Relaxed surfaces of Be2Ge5N8 (Pmn21)

Miller indices refer to the conventional cell with roughly a = 6.1 Å, b = 10.5 Å, c = 5.0 Å. A slab's termination, or an adsorbate's site, needn't be the most stable one. Unless it was free, the lattice is the bulk crystal's, which may come from another functional.

A (010) slab (4 Be, 10 Ge and 16 N atoms), relaxed in r2SCAN:
30
Lattice="4.9318 0 0 0 6.058 0 0 0 22.8897" pbc="T T F"
N 1.719 3.029 7.015
N 1.695 0 7.122
Be 0.096 0 7.302
Be 0.121 3.029 7.303
Ge 2.428 1.524 7.787
N 4.33 1.495 7.8
Ge 2.428 4.534 7.787
N 4.33 4.563 7.8
Ge 0.015 1.497 9.635
N 1.843 1.58 9.595
N 1.843 4.478 9.595
Ge 0.015 4.561 9.635
N 4.27 3.029 10.367
Ge 2.443 3.029 10.541
N 4.417 0 10.563
Ge 4.909 0 12.349
N 1.951 3.029 12.327
N 1.805 0 12.522
N 4.309 1.449 13.294
Ge 2.481 1.532 13.255
Ge 2.481 4.526 13.255
N 4.309 4.609 13.294
N 1.865 1.534 15.089
Ge 4.894 1.505 15.103
N 1.865 4.524 15.089
Ge 4.894 4.553 15.103
Be 2.587 0 15.586
Be 2.562 3.029 15.588
N 4.161 3.029 15.768
N 4.185 0 15.875
